Relaxed structures: amorphous SiO2/HfO2 with an oxide layer of 75% Y and 25% Ca

Each slab has the added oxide between SiO2 below and HfO2 above. Learned potentials melted, quenched and relaxed it. DFT then relaxed only its middle, for up to 12 steps.

A slab (Ca2Hf24O107Si24Y6), relaxed in r2SCAN:
163
Lattice="10.5 0 0 0 10.5 0 0 0 29" pbc="T T F"
O 2.996 5.014 5.048
O 5.366 3.873 5.449
O 5.246 6.572 5.389
Si 4.455 5.193 5.751
O 0.257 4.085 6.012
O 7.318 8.254 5.983
Si 1.819 4.564 6.115
O 7.016 1.911 6.188
O 10.146 8.079 6.337
Si 5.887 7.631 6.473
O 3.101 0.407 6.569
O 2.465 3.141 6.637
Si 5.922 2.995 6.709
O 4.772 8.794 6.726
O 1.563 6.036 6.779
Si 8.675 8.676 6.821
O 8.685 10.321 6.87
Si 8.118 1.306 7.222
Si 0.922 7.451 7.218
O 2.119 8.527 7.155
Si 3.167 1.871 7.317
O 9.255 2.443 7.333
Si 3.418 9.474 7.302
O 4.248 5.209 7.409
O 4.739 2.2 7.465
Si 10.026 3.853 7.466
O 6.521 4.073 7.8
O 6.17 6.789 7.847
O 9.201 5.213 7.866
O 8.483 7.932 8.247
Si 5.619 5.339 8.319
O 7.323 1.287 8.636
O 0.644 3.569 8.62
O 0.328 7.123 8.711
O 2.486 1.594 8.773
Si 9.276 6.598 8.765
O 3.622 9.763 8.905
Si 1.312 2.406 9.58
O 5.43 5.363 9.915
Si 7.295 0.37 9.955
O 5.891 10.069 10.03
O 8.505 9.848 10.099
O 0.282 1.349 10.164
O 8.84 6.286 10.258
Si 4.317 10.114 10.314
O 3.862 1.022 10.933
O 2.093 3.037 10.886
Y 10.409 9.918 10.91
O 7.418 1.43 11.207
O 4.681 3.366 11.403
Si 5.346 4.834 11.469
O 3.83 9.069 11.484
Si 3.417 2.416 11.624
Si 8.912 6.884 11.751
O 10.031 8.005 12.04
O 7.424 7.463 12.077
O 6.719 4.7 12.246
O 4.285 5.79 12.296
Si 7.785 0.72 12.608
O 9.437 5.591 12.635
O 1.541 9.876 12.717
O 6.64 10.015 12.738
O 9.361 0.315 12.756
O 1.758 5.34 12.944
Si 3.048 9.26 12.906
O 3.137 2.147 13.189
Si 6.925 8.487 13.224
Si 3.139 6.084 13.368
O 2.848 7.698 13.483
Ca 0.921 1.704 13.578
Si 0.267 5.276 13.605
Y 8.032 3.988 13.745
O 7.357 1.734 13.797
O 10.363 3.754 13.969
O 3.831 9.989 14.119
O 8.203 8.721 14.219
Y 10.46 8.865 14.201
O 5.911 7.854 14.297
Y 5.066 1.401 14.449
O 0.247 6.494 14.685
O 3.542 5.712 14.943
O 7.918 5.748 15.15
O 0.228 0.348 15.345
O 4.969 3.433 15.306
Ca 3.892 8.158 15.662
Hf 7.435 7.626 15.833
O 8.009 3.076 15.871
Si 4.408 4.746 16.005
O 6.15 0.596 16.115
Y 8.407 0.917 16.1
O 1.46 8.447 16.182
O 9.329 8.45 16.233
O 5.668 5.752 16.472
Hf 0.057 6.89 16.733
Hf 7.573 4.685 16.884
O 5.837 8.255 17.008
Hf 1.102 10.219 17.129
O 0.35 4.995 17.272
O 2.88 0.551 17.463
O 3.684 4.549 17.457
O 8.413 6.55 17.522
O 10.094 0.877 17.862
O 7.894 10.09 17.951
O 3.457 7.497 18.136
Y 5.806 10.223 18.07
O 8.736 3.842 18.28
Hf 5.327 6.618 18.435
O 0.296 7.553 18.622
O 6.378 4.714 18.674
Hf 0.158 4.215 19.054
O 1.685 2.851 19.192
O 7.037 1.677 19.289
O 1.629 9.643 19.286
Hf 8.835 0.608 19.396
Hf 3.256 4.116 19.41
Hf 8.69 7.503 19.442
O 6.718 7.61 19.379
Hf 2.922 0.7 19.522
Hf 2.122 7.574 19.552
O 1.696 5.527 19.654
Hf 7.514 3.499 19.785
O 4.353 9.866 19.823
O 4.195 2.383 19.981
O 4.325 5.832 20.043
O 9.493 2.502 20.096
O 9.411 5.721 20.067
O 9.384 9.31 20.083
O 3.011 0.627 21.665
O 8.262 0.628 21.654
O 3.013 4.106 21.663
O 8.263 4.105 21.655
O 3.025 7.616 21.66
O 8.276 7.616 21.65
O 5.551 7.615 21.848
O 0.292 0.618 21.86
O 5.54 0.618 21.86
O 0.293 4.111 21.861
O 5.542 4.111 21.859
O 0.303 7.614 21.851
Hf 9.676 2.364 22.144
Hf 4.436 5.864 22.142
Hf 9.689 5.862 22.137
Hf 4.436 9.365 22.144
Hf 9.689 9.365 22.136
Hf 4.424 2.365 22.151
Hf 7.019 0.617 23.243
Hf 7.019 4.111 23.243
Hf 1.774 7.613 23.244
Hf 7.026 7.614 23.236
Hf 1.766 0.616 23.251
Hf 1.768 4.111 23.25
O 3.062 2.367 23.632
O 8.313 2.366 23.623
O 3.07 5.863 23.614
O 8.321 5.863 23.606
O 3.07 9.367 23.616
O 8.321 9.368 23.605
O 0.619 2.364 23.674
O 5.871 2.366 23.672
O 0.629 5.867 23.668
O 5.881 5.869 23.664
O 0.628 9.361 23.667
O 5.882 9.362 23.666

A slab (Ca2Hf24O107Si24Y6), relaxed in r2SCAN:
163
Lattice="10.5 0 0 0 10.5 0 0 0 29" pbc="T T F"
O 10.183 8.895 5.223
O 0.717 1.18 5.446
O 9.416 6.224 5.494
O 10.373 3.712 5.572
O 7.665 4.291 5.843
O 4.187 0.811 5.941
Si 0.645 10.102 5.918
O 5.076 3.48 5.986
Si 9.2 7.764 5.989
O 7.568 8.087 6.042
O 2.51 2.918 6.122
Si 9.216 4.729 6.147
O 2.205 9.547 6.074
Si 0.905 2.618 6.248
O 4.89 8.663 6.396
Si 3.995 2.358 6.515
Si 6.223 4.49 6.591
O 5.842 6.102 6.553
Si 3.746 9.859 6.614
Si 6.169 7.696 6.851
O 10.27 10.38 7.251
O 9.73 7.758 7.524
O 9.373 4.705 7.778
O 0.59 2.769 7.868
O 4.166 2.169 8.135
O 6.368 3.982 8.119
O 3.679 10.112 8.234
Si 9.988 9.17 8.265
O 6.127 0.39 8.416
O 6.428 7.874 8.475
Si 10.389 3.931 8.79
Si 4.596 0.791 8.897
O 0.977 9.071 8.885
O 8.571 9.499 8.942
O 1.076 4.964 9.276
Si 7.46 0.115 9.374
O 8.208 1.536 9.484
Si 6.124 4.312 9.679
O 5.66 5.827 9.888
Si 6.443 7.233 9.981
O 2.656 7.037 10.062
O 9.886 3.342 10.181
Si 1.561 8.29 10.159
O 4.908 3.464 10.267
O 4.242 0.97 10.45
O 7.429 3.864 10.515
Si 1.489 5.906 10.493
Si 8.49 2.656 10.609
O 7.886 7.143 10.554
O 0.419 7.174 10.699
O 6.967 10.3 10.903
O 5.52 8.143 11.099
O 2.075 9.37 11.244
Si 4.291 2.39 11.252
O 2.882 2.973 11.752
O 1.673 5.226 11.942
Si 6.299 9.278 11.98
O 8.574 2.082 12.108
O 10.037 9.431 12.056
Ca 9.176 7.255 12.218
O 5.221 2.138 12.541
Si 1.053 9.703 12.53
Si 2.672 4.219 12.808
O 3.982 5.232 12.912
Ca 3.589 7.79 12.888
O 5.142 10.023 12.918
O 7.454 8.896 13.042
O 6.574 4.761 13.109
O 1.024 0.68 13.169
Y 8.882 0.229 13.39
O 9.459 5.146 13.616
O 1.6 8.634 13.584
Si 5.304 0.995 13.693
Y 8.085 3.49 13.807
Si 5.369 5.501 13.781
O 5.55 7.105 14.001
O 2.275 3.567 14.214
O 6.795 1.228 14.28
O 9.452 7.621 14.52
O 4.145 1.248 14.796
O 9.358 1.831 14.91
O 2.994 6.999 14.926
Y 1.744 1.545 14.976
Si 9.547 6.031 14.96
Y 7.194 8.056 15.23
O 5.108 5.029 15.33
Y 1.094 7.878 15.606
O 8.099 9.957 15.62
O 8.088 5.924 15.748
O 0.291 5.855 15.918
O 7.213 3.279 15.978
O 1.096 10.19 16.114
Hf 7.958 1.296 16.231
Y 4.605 3.141 16.293
O 4.867 8.841 16.29
Hf 4.137 6.67 16.376
O 3.056 1.692 17.129
O 3.333 4.856 17.086
Hf 7.394 4.852 17.326
O 5.885 1.166 17.413
O 6.171 6.703 17.375
O 10.038 8.284 17.401
Hf 4.343 10.27 17.5
O 9.482 1.129 17.648
O 2.522 7.293 17.6
Hf 0.338 10.063 17.92
O 5.874 3.861 18.111
O 8.883 3.985 18.235
O 2.457 10.049 18.389
O 1.111 3.375 18.86
Hf 2.514 4.972 18.851
O 4.65 8.848 18.996
Hf 2.483 1.848 19.094
O 7.919 8.678 19.094
Hf 5.848 2.253 19.231
Hf 9.63 2.46 19.184
Hf 9.634 7.434 19.171
Hf 6.324 7.619 19.178
Hf 2.644 8.169 19.35
O 3.731 3.414 19.353
O 4.336 0.921 19.627
O 0.636 0.974 19.639
O 7.72 1.609 19.632
O 0.822 6.139 19.626
O 7.797 6.145 19.565
O 0.637 8.772 19.593
O 3.935 6.304 19.678
O 2.478 2.183 21.307
O 5.977 2.18 21.307
O 9.483 2.185 21.308
O 2.476 7.433 21.305
O 5.98 7.429 21.303
O 9.488 7.435 21.306
O 2.474 4.905 21.503
O 5.976 4.903 21.5
O 9.477 4.906 21.5
O 2.478 10.156 21.506
O 5.977 10.153 21.501
O 9.479 10.155 21.505
Hf 0.728 0.771 21.793
Hf 4.227 0.769 21.792
Hf 7.727 0.767 21.792
Hf 0.726 6.022 21.789
Hf 4.225 6.017 21.785
Hf 7.726 6.018 21.788
Hf 2.473 3.432 22.892
Hf 5.974 3.431 22.892
Hf 9.477 3.434 22.892
Hf 2.478 8.681 22.892
Hf 5.977 8.679 22.89
Hf 9.48 8.683 22.894
O 0.727 2.141 23.265
O 4.225 2.136 23.265
O 7.723 2.136 23.263
O 0.723 4.583 23.319
O 4.226 4.577 23.313
O 7.725 4.578 23.314
O 0.727 7.389 23.266
O 4.229 7.384 23.259
O 7.728 7.386 23.259
O 0.729 9.831 23.322
O 4.229 9.826 23.317
O 7.726 9.828 23.318

A slab (Ca2Hf24O107Si24Y6), relaxed in r2SCAN:
163
Lattice="10.5 0 0 0 10.5 0 0 0 29" pbc="T T F"
O 1.71 0.561 5.187
O 2.025 3.406 5.314
O 8.828 3.955 5.625
O 2.77 6.049 5.577
O 9.518 6.581 5.567
O 4.935 7.755 5.69
O 2.35 8.626 5.695
O 10.242 9.147 5.661
Si 1.447 2 5.908
O 10.325 1.927 6.031
Si 1.227 9.735 6.03
O 7.623 1.511 6.135
Si 3.375 7.465 6.145
O 7.717 8.217 6.241
Si 2.111 4.739 6.291
Si 9.323 7.994 6.349
Si 8.882 2.516 6.402
Si 9.522 5.212 6.409
Si 6.15 8.318 6.661
O 0.576 4.932 6.789
O 5.924 9.937 6.754
Si 6.875 0.625 7.302
O 2.175 1.933 7.365
O 3.033 4.495 7.586
O 1.116 10.161 7.62
O 8.635 5.38 7.777
O 3.365 7.484 7.77
O 9.944 7.774 7.855
O 8.842 2.826 8
O 5.944 7.46 8.041
O 8.086 10.448 8.147
O 5.98 1.523 8.294
Si 1.67 0.915 8.517
Si 8.258 4.146 8.752
Si 4.543 7.228 8.86
O 6.67 3.954 8.975
Si 3.429 4.412 9.14
Si 10.274 8.221 9.323
O 2.84 0.253 9.396
Si 5.817 2.659 9.442
O 4.282 3.081 9.413
O 4.302 5.739 9.465
O 0.792 1.821 9.555
Si 7.987 10.165 9.766
O 2.095 4.145 10.013
O 4.412 8.287 10.03
O 9.14 9.016 10.039
O 9.038 4.382 10.132
O 1.037 7.78 10.119
O 6.552 9.647 10.227
O 8.453 0.96 10.57
Si 1.464 2.82 10.71
O 6.225 2.223 10.937
Si 2.797 0.286 11.025
Si 5.272 9.109 11.139
O 2.511 1.829 11.486
O 1.54 9.9 11.545
O 4.273 10.385 11.536
Si 9.399 4.092 11.697
Si 7.566 1.666 11.772
O 0.42 3.437 11.771
Si 1.382 8.265 11.774
O 8.475 2.909 12.242
O 2.732 7.767 12.368
O 5.683 8.292 12.411
O 9.436 5.476 12.467
O 0.021 7.855 12.512
O 7.049 0.67 12.866
O 3.707 3.988 13.075
Y 4.837 2.196 13.541
Si 9.7 6.781 13.497
O 6.464 4.004 13.605
Ca 1.693 4.445 13.937
Y 4.875 5.614 13.955
O 8.325 7.464 13.956
Y 6.774 9.225 14.164
Y 3.411 8.577 14.396
O 4.877 10.425 14.553
O 0.061 6.205 14.718
O 2.949 6.235 14.709
O 5.28 7.676 15.087
Si 6.806 3.736 15.188
O 3.552 2.11 15.299
O 6.395 2.164 15.305
O 0.675 3.347 15.734
O 1.799 8.609 15.747
O 8.234 4.144 15.838
O 5.614 4.656 15.839
Ca 8.52 6.807 16.24
O 7.065 9.133 16.32
Hf 5.102 1.009 16.454
Y 1.771 6.364 16.531
O 9.544 8.772 16.694
Hf 2.263 2.606 16.843
Hf 5.417 8.145 17.148
Hf 9.752 3.745 17.221
O 2.801 4.497 17.206
Hf 0.829 9.445 17.267
O 4.377 9.858 17.275
O 2.029 0.594 17.4
O 3.793 6.925 17.643
O 6.794 0.894 17.75
O 10.125 5.651 17.667
O 6.617 6.459 17.691
O 4.094 2.083 17.873
Y 4.904 4.782 17.938
O 9.938 0.331 18.009
Hf 8.159 9.762 18.015
O 0.774 2.893 18.333
O 1.186 7.81 18.391
O 8.75 2.847 18.71
O 6.4 8.783 18.861
Hf 3.361 0.446 19.135
O 6.117 3.655 19.188
O 8.818 8.141 19.189
Hf 10.239 1.607 19.535
Hf 6.778 1.917 19.535
Hf 10.233 6.717 19.513
O 3.309 9.035 19.476
Hf 6.976 7.024 19.617
Hf 3.14 7.168 19.604
O 8.44 0.584 20.04
O 1.524 0.661 20.044
O 4.995 6.212 19.952
O 5.122 0.769 20.067
O 8.541 5.761 20.076
O 1.554 5.945 20.081
O 3.288 1.87 21.716
O 6.788 1.878 21.721
O 10.281 1.874 21.71
O 3.296 7.119 21.711
O 6.803 7.126 21.715
O 10.287 7.12 21.706
O 3.293 4.591 21.912
O 6.792 4.598 21.918
O 10.291 4.592 21.907
O 3.295 9.843 21.903
O 6.793 9.847 21.91
O 10.289 9.847 21.9
Hf 1.54 0.459 22.189
Hf 5.043 0.462 22.201
Hf 8.54 0.466 22.195
Hf 1.542 5.705 22.193
Hf 5.043 5.71 22.2
Hf 8.545 5.713 22.197
Hf 3.288 3.121 23.303
Hf 6.79 3.127 23.308
Hf 10.288 3.122 23.299
Hf 3.294 8.373 23.294
Hf 6.798 8.375 23.3
Hf 10.293 8.374 23.29
O 1.533 1.825 23.664
O 5.035 1.828 23.677
O 8.541 1.832 23.673
O 1.54 4.268 23.727
O 5.037 4.271 23.732
O 8.542 4.276 23.728
O 1.542 7.077 23.659
O 5.048 7.078 23.67
O 8.552 7.082 23.672
O 1.543 9.519 23.714
O 5.043 9.519 23.724
O 8.546 9.525 23.721

A slab (Ca2Hf24O107Si24Y6), relaxed in r2SCAN:
163
Lattice="10.5 0 0 0 10.5 0 0 0 29" pbc="T T F"
O 8.546 9.016 5.141
O 9.991 1.163 5.338
O 8.214 6.169 5.371
O 1.482 3.083 5.767
O 9.409 3.753 5.784
Si 7.879 7.685 5.905
Si 9.007 10.452 5.893
O 6.736 4.058 5.967
O 7.59 0.715 6.11
Si 10.462 2.546 6.127
O 2.165 5.665 6.05
O 6.249 7.796 6.06
Si 8.198 4.75 6.214
O 4.088 3.887 6.387
O 3.49 7.952 6.354
Si 2.477 4.132 6.535
O 5.176 10.099 6.576
Si 4.969 8.501 6.798
Si 2.273 7.023 6.948
Si 5.566 3.624 7.015
O 0.841 7.789 6.997
Si 6.334 0.602 7.128
O 9.816 9.944 7.218
O 5.664 2.043 7.328
O 8.616 7.689 7.342
O 10.492 2.224 7.71
Si 10.016 8.405 7.719
O 8.33 4.993 7.831
O 2.137 4.033 8.12
O 5.89 4.426 8.414
O 4.992 8.235 8.387
O 6.987 0.029 8.493
O 2.608 6.528 8.473
Si 7.31 4.896 9.095
O 0.862 0.287 9.165
Si 0.014 1.667 9.204
Si 1.907 5.233 9.239
O 10.178 7.993 9.25
O 0.277 5.509 9.512
O 8.961 1.436 9.632
O 2.644 8.895 9.559
Si 4.223 8.577 9.74
O 8.1 6.235 9.754
Si 7.82 0.321 9.892
Si 9.663 6.598 9.957
O 0.748 2.639 10.286
O 4.853 9.935 10.336
Si 1.683 9.971 10.274
O 8.537 9.491 10.501
O 7.034 4.19 10.559
O 2.586 4.999 10.649
O 4.536 7.379 10.785
O 2.577 0.481 11.126
O 6.845 0.792 11.111
O 0.657 9.322 11.317
O 9.694 7.192 11.51
Si 9.614 8.881 11.55
Si 5.63 10.388 11.676
Si 0.959 2.728 11.899
Si 6.59 4.673 12.083
O 6.614 6.35 12.143
Si 5.412 7.437 12.154
O 6.045 8.954 12.372
O 2.511 2.51 12.539
O 4.663 0.781 12.649
Si 3.026 0.924 12.608
O 10.467 1.669 12.612
O 0.502 4.118 12.585
O 5.092 4.305 12.609
Y 2.956 5.155 12.695
O 7.661 4.011 13.109
O 9.386 9.137 13.099
O 4.406 7.196 13.387
O 2.342 0.014 13.747
Hf 9.475 3.224 13.845
O 1.802 6.629 13.783
Y 10.144 7.057 13.93
O 8.335 1.497 14.221
Y 10.426 0.201 14.363
Ca 5.815 3.391 14.722
Y 2.781 8.389 14.665
O 9.589 4.954 14.847
Ca 6.269 7.85 14.969
O 8.382 7.221 15.078
O 0.08 2.337 15.336
O 0.646 8.754 15.269
O 6.934 9.853 15.265
Si 7.657 0.718 15.54
O 6.296 5.399 15.696
O 4.336 8.526 16.147
O 6.651 1.846 16.168
Hf 8.22 5.644 16.172
O 9.104 0.425 16.399
O 4.579 3.566 16.568
Hf 10.323 2.062 17.329
O 9.318 3.982 17.416
Y 10.417 8.834 17.428
O 9.346 6.715 17.524
O 6.597 7.141 17.518
O 1.018 0.348 17.643
Hf 5.399 5.245 17.722
O 1.304 3.564 17.81
O 6.853 3.814 17.796
O 1.362 7.036 17.751
Hf 5.4 2.212 17.864
Hf 5.216 8.675 17.945
O 6.018 0.104 17.991
Hf 0.212 5.311 18.227
O 4.214 6.759 18.463
O 3.564 1.58 18.664
O 8.851 9.231 18.831
O 8.915 1.783 18.86
O 4.426 3.978 19
O 3.561 9.154 18.983
Hf 7.566 0.145 19.322
Hf 2.214 0.182 19.272
Hf 2.608 3.395 19.348
Y 7.971 7.166 19.314
Hf 2.529 7.327 19.33
Hf 8.035 3.682 19.364
O 9.39 5.224 19.708
O 6.635 5.362 19.737
O 6.506 2.021 19.765
O 1.662 5.36 19.752
O 1.161 8.892 19.762
O 6.437 8.858 19.824
O 1.262 1.887 19.894
O 2.453 0.131 21.458
O 7.705 0.133 21.467
O 2.452 3.635 21.46
O 7.702 3.636 21.467
O 2.454 7.134 21.458
O 7.704 7.132 21.465
O 5.177 0.14 21.657
O 10.425 0.138 21.657
O 5.176 3.639 21.658
O 10.424 3.638 21.655
O 5.178 7.139 21.659
O 10.426 7.137 21.657
Hf 1.039 1.889 21.942
Hf 6.291 1.889 21.949
Hf 1.04 5.388 21.943
Hf 1.041 8.888 21.943
Hf 6.292 5.389 21.951
Hf 6.293 8.889 21.95
Hf 3.704 0.137 23.043
Hf 8.957 0.137 23.05
Hf 3.704 3.638 23.044
Hf 8.957 3.637 23.049
Hf 3.704 7.138 23.044
Hf 8.957 7.137 23.049
O 2.41 1.886 23.413
O 7.661 1.889 23.422
O 2.412 5.389 23.414
O 7.662 5.389 23.425
O 2.411 8.886 23.416
O 7.663 8.885 23.424
O 4.851 1.888 23.471
O 10.103 1.889 23.471
O 4.851 5.387 23.472
O 10.104 5.387 23.469
O 4.851 8.89 23.471
O 10.103 8.889 23.47

A slab (Ca2Hf24O107Si24Y6), relaxed in r2SCAN:
163
Lattice="10.5 0 0 0 10.5 0 0 0 29" pbc="T T F"
O 1.194 2.421 5.273
O 9.444 0.815 5.633
O 3.773 2.955 5.698
O 1.853 4.984 5.656
O 1.628 7.661 5.751
O 5.391 8.342 5.907
O 7.312 9.922 5.932
O 5.031 0.62 6.047
Si 2.246 3.444 5.991
O 3.962 6.274 5.977
Si 0.433 1.247 6.095
O 1.341 10.381 6.052
O 9.752 8.802 6.221
Si 2.404 6.354 6.346
O 6.418 5.698 6.478
Si 0.856 8.887 6.489
Si 5.823 9.786 6.52
Si 8.786 10.09 6.484
Si 4.861 2.137 6.605
O 6.269 3.005 6.617
Si 5.295 6.881 6.62
Si 6.443 4.4 7.47
O 0.125 1.775 7.598
O 2.088 3.343 7.59
O 2.34 6.485 7.975
O 1.108 8.76 8.087
O 5.719 9.681 8.149
O 8.699 10.322 8.1
O 4.353 1.982 8.156
O 5.27 7.155 8.222
O 5.158 4.375 8.466
O 7.704 4.504 8.501
Si 0.986 2.712 8.578
Si 1.553 7.498 8.988
O 7.449 7.46 9.127
Si 5.941 8.342 9.078
O 0.121 3.906 9.225
Si 4.762 3.057 9.312
O 0.285 6.607 9.391
O 1.78 1.792 9.636
Si 7.566 5.85 9.604
Si 8.858 10.375 9.726
O 6.07 2.475 10.045
Si 10.44 5.223 10.14
O 7.408 0.254 10.334
O 9.984 0.92 10.29
O 2.357 8.01 10.275
O 3.72 3.554 10.472
O 8.862 5.467 10.504
O 9.314 8.996 10.456
O 5.357 8.221 10.585
O 6.334 5.735 10.663
Si 0.985 1.125 10.859
Si 6.408 1.283 11.093
O 1.807 10.334 11.407
Si 5.456 6.834 11.518
O 0.623 5.098 11.564
O 5.084 0.616 11.653
O 4.002 6.011 11.674
Si 1.935 8.718 11.665
Si 3.919 4.395 11.838
O 0.984 2.16 12.081
Si 9.473 8.697 12.058
O 0.524 8.185 12.228
O 7.201 2.034 12.328
O 5.269 3.934 12.617
O 8.682 7.373 12.582
O 2.992 8.524 12.845
O 2.675 4.176 12.882
Y 9.672 5.527 13.034
O 5.935 7.156 12.983
O 8.947 9.851 13.037
Si 6.642 3.326 13.193
Si 1.795 2.833 13.31
Y 3.926 10.484 13.29
O 8.012 4.157 13.383
O 2.929 1.874 13.916
Y 7.336 8.51 13.999
Ca 2.779 6.554 14.132
O 0.534 3.122 14.313
O 5.549 9.574 14.293
Y 8.749 2.215 14.708
O 6.353 2.737 14.68
O 0.596 5.881 14.688
Y 4.37 2.488 15.703
O 3.986 0.364 15.785
O 8.149 0.672 15.957
O 2.712 4.095 15.956
Hf 0.671 4.402 15.986
O 3.515 7.682 15.96
O 6.947 7.977 16.066
Hf 4.942 9.085 16.139
O 9.21 3.81 16.158
O 6.294 2.293 17.652
O 1.055 2.821 17.66
O 1.202 5.696 17.668
O 1.178 9.007 17.696
Ca 2.431 0.574 17.796
Hf 7.585 0.643 17.83
O 3.763 2.452 17.802
O 6.196 9.521 17.813
Y 7.783 3.96 17.947
O 3.859 5.794 17.885
O 3.749 9.291 17.881
O 6.729 5.926 17.953
Hf 2.733 7.565 17.965
Hf 7.564 7.806 18.026
Hf 2.742 4.131 18.185
O 8.757 9.579 18.458
O 8.873 1.939 18.554
O 9.381 7.199 18.725
Hf 0.047 9.175 19.248
O 9.419 4.301 19.315
Hf 5.142 2.313 19.422
Hf 0.043 2.509 19.363
Hf 0.128 5.837 19.424
Hf 5.266 5.826 19.405
Hf 5.003 9.483 19.518
O 0.85 0.575 19.633
O 4.051 7.579 19.599
O 3.939 0.664 19.686
O 4.092 4.095 19.715
O 6.537 0.629 19.839
O 1.33 7.556 19.836
O 6.599 7.724 19.824
O 6.572 4.042 19.862
O 1.43 4.135 19.876
O 0.172 2.362 21.518
O 5.422 2.361 21.52
O 0.171 5.864 21.517
O 5.421 5.863 21.519
O 0.171 9.364 21.517
O 5.421 9.361 21.517
O 2.7 2.355 21.715
O 7.95 2.356 21.715
O 2.7 5.853 21.714
O 7.95 5.854 21.716
O 2.7 9.355 21.714
O 7.949 9.355 21.714
Hf 1.586 0.605 22.003
Hf 6.837 0.604 22.002
Hf 1.587 4.105 22.003
Hf 6.837 4.106 22.004
Hf 1.587 7.605 22.001
Hf 6.837 7.605 22.003
Hf 4.173 2.354 23.105
Hf 9.424 2.355 23.104
Hf 4.172 5.854 23.104
Hf 9.423 5.855 23.102
Hf 4.173 9.353 23.102
Hf 9.423 9.355 23.103
O 0.218 0.61 23.476
O 3.028 0.604 23.529
O 5.468 0.606 23.475
O 8.278 0.605 23.527
O 0.218 4.11 23.473
O 3.027 4.103 23.529
O 5.467 4.109 23.475
O 8.277 4.105 23.531
O 0.219 7.61 23.473
O 3.027 7.603 23.527
O 5.468 7.609 23.476
O 8.278 7.605 23.528

A slab (Ca2Hf24O107Si24Y6), relaxed in r2SCAN:
163
Lattice="10.5 0 0 0 10.5 0 0 0 29" pbc="T T F"
O 4.05 3.231 5.208
O 6.595 4.036 5.281
O 1.349 4.02 5.461
O 7.47 6.649 5.471
O 6.12 1.372 5.618
O 5.039 7.69 5.626
O 3.249 5.728 5.691
Si 5.555 2.891 5.793
O 6.96 9.418 5.828
Si 2.902 4.169 5.941
O 9.084 4.483 5.879
Si 7.578 5.099 6.045
Si 6.583 7.89 6.107
O 8.576 0.774 6.299
Si 0.034 3.964 6.445
Si 3.808 7.034 6.455
Si 7.029 0.372 6.554
O 2.605 8.134 6.565
O 0.008 2.388 6.833
O 0.534 10.145 6.797
Si 9.966 0.881 7.109
O 5.448 2.96 7.399
O 2.979 3.756 7.532
Si 1.488 8.949 7.451
O 0.316 5.029 7.636
O 6.995 5.216 7.58
O 6.71 7.757 7.732
O 4.504 6.445 7.829
O 0.514 7.755 8.006
O 6.599 0.377 8.178
Si 6.077 6.374 8.299
Si 4.164 3.02 8.356
O 2.411 9.719 8.536
O 9.461 0.794 8.639
Si 0.559 6.25 8.647
O 3.743 1.508 8.764
O 1.278 1.596 9.282
Si 2.564 0.611 9.388
O 1.898 6.132 9.508
O 9.487 3.242 9.558
O 4.56 3.935 9.627
Si 10.232 1.779 9.697
O 9.816 5.951 9.744
Si 6.991 10.306 9.688
O 7.925 9 9.769
O 6.118 6.136 9.905
O 7.613 1.029 10.599
Si 9.945 4.454 10.562
O 5.669 9.998 10.629
Si 5.053 5.025 10.716
Y 8.119 7.213 10.832
O 2.863 0.263 10.93
O 2.329 8.249 10.878
Si 2.34 6.643 11.007
O 0.854 3.985 11.058
O 10.103 1.278 11.234
O 3.797 5.918 11.214
O 8.835 4.814 11.744
Si 8.622 1.117 11.853
O 5.906 4.427 11.881
Si 2.726 9.44 11.893
Si 5.625 9.686 12.248
O 1.464 6.293 12.286
O 9.328 7.912 12.378
O 6.86 8.592 12.522
O 4.193 8.997 12.476
O 8.137 2.452 12.648
O 3.634 2.837 12.94
Y 1.903 4.182 12.942
O 8.63 10.45 12.931
O 1.823 9.834 13.142
Si 8.713 3.918 13.161
O 5.719 0.456 13.276
Y 5.763 2.767 13.285
Si 8.357 8.879 13.253
O 10.189 3.779 13.767
Y 2.803 1.142 14.153
O 7.544 4.294 14.199
Ca 0.509 7.458 14.171
O 8.583 8.544 14.757
O 2.046 5.394 14.856
O 1.778 2.79 14.958
O 4.931 2.19 15.322
O 9.776 5.945 15.412
O 5.702 8.752 15.367
Hf 0.454 4.345 15.706
O 5.339 5.91 15.725
O 3.508 10.342 15.764
Hf 5.545 0.229 15.855
Y 3.667 4.208 15.982
O 0.872 8.974 16.02
Y 7.832 5.314 16.155
Si 5.496 7.437 16.27
Ca 9.192 9.326 16.648
O 7.357 0.544 16.73
Hf 2.419 9.23 17.047
O 9.482 3.963 17.109
O 1.812 4.224 17.219
O 6.923 7.314 17.151
O 4.219 7.806 17.272
O 5.193 0.035 17.873
O 7.142 4.241 18.111
O 4.142 4.054 18.162
O 2.087 0.319 18.286
O 9.277 7.699 18.342
O 9.349 0.32 18.405
O 1.952 7.648 18.378
Hf 7.306 0.717 18.727
Hf 2.001 4.028 19.131
Hf 9.223 3.98 19.099
Hf 7.389 7.392 19.108
Hf 4.005 0.69 19.326
O 0.401 2.709 19.325
Hf 5.653 4.057 19.341
Hf 3.86 7.352 19.264
O 5.685 1.983 19.433
O 0.372 5.319 19.391
O 5.619 6.318 19.358
Hf 0.373 0.621 19.512
Hf 0.301 7.394 19.508
O 7.358 9.345 19.672
O 8.225 2.305 19.806
O 2.929 2.303 19.89
O 2.93 5.725 19.91
O 8.271 5.754 19.89
O 3.572 9.265 19.855
O 0.608 9.263 20.101
O 4.338 0.533 21.466
O 9.587 0.534 21.46
O 4.336 4.029 21.467
O 9.585 4.031 21.462
O 4.333 7.528 21.461
O 9.583 7.529 21.455
O 7.053 7.529 21.649
O 1.808 0.532 21.66
O 7.055 0.529 21.657
O 1.805 4.03 21.661
O 7.055 4.028 21.66
O 1.802 7.53 21.65
Hf 8.171 2.279 21.944
Hf 2.919 5.782 21.945
Hf 8.169 5.78 21.939
Hf 2.919 9.279 21.942
Hf 8.169 9.279 21.937
Hf 2.922 2.282 21.951
Hf 0.333 0.529 23.048
Hf 0.33 7.53 23.042
Hf 5.582 7.527 23.045
Hf 5.584 0.527 23.052
Hf 0.33 4.03 23.05
Hf 5.583 4.028 23.052
O 4.285 2.283 23.431
O 9.534 2.282 23.422
O 4.284 5.783 23.422
O 9.532 5.785 23.418
O 4.285 9.278 23.417
O 9.534 9.281 23.412
O 1.476 2.28 23.475
O 6.728 2.276 23.471
O 1.475 5.783 23.469
O 6.727 5.78 23.466
O 1.477 9.277 23.467
O 6.729 9.275 23.467
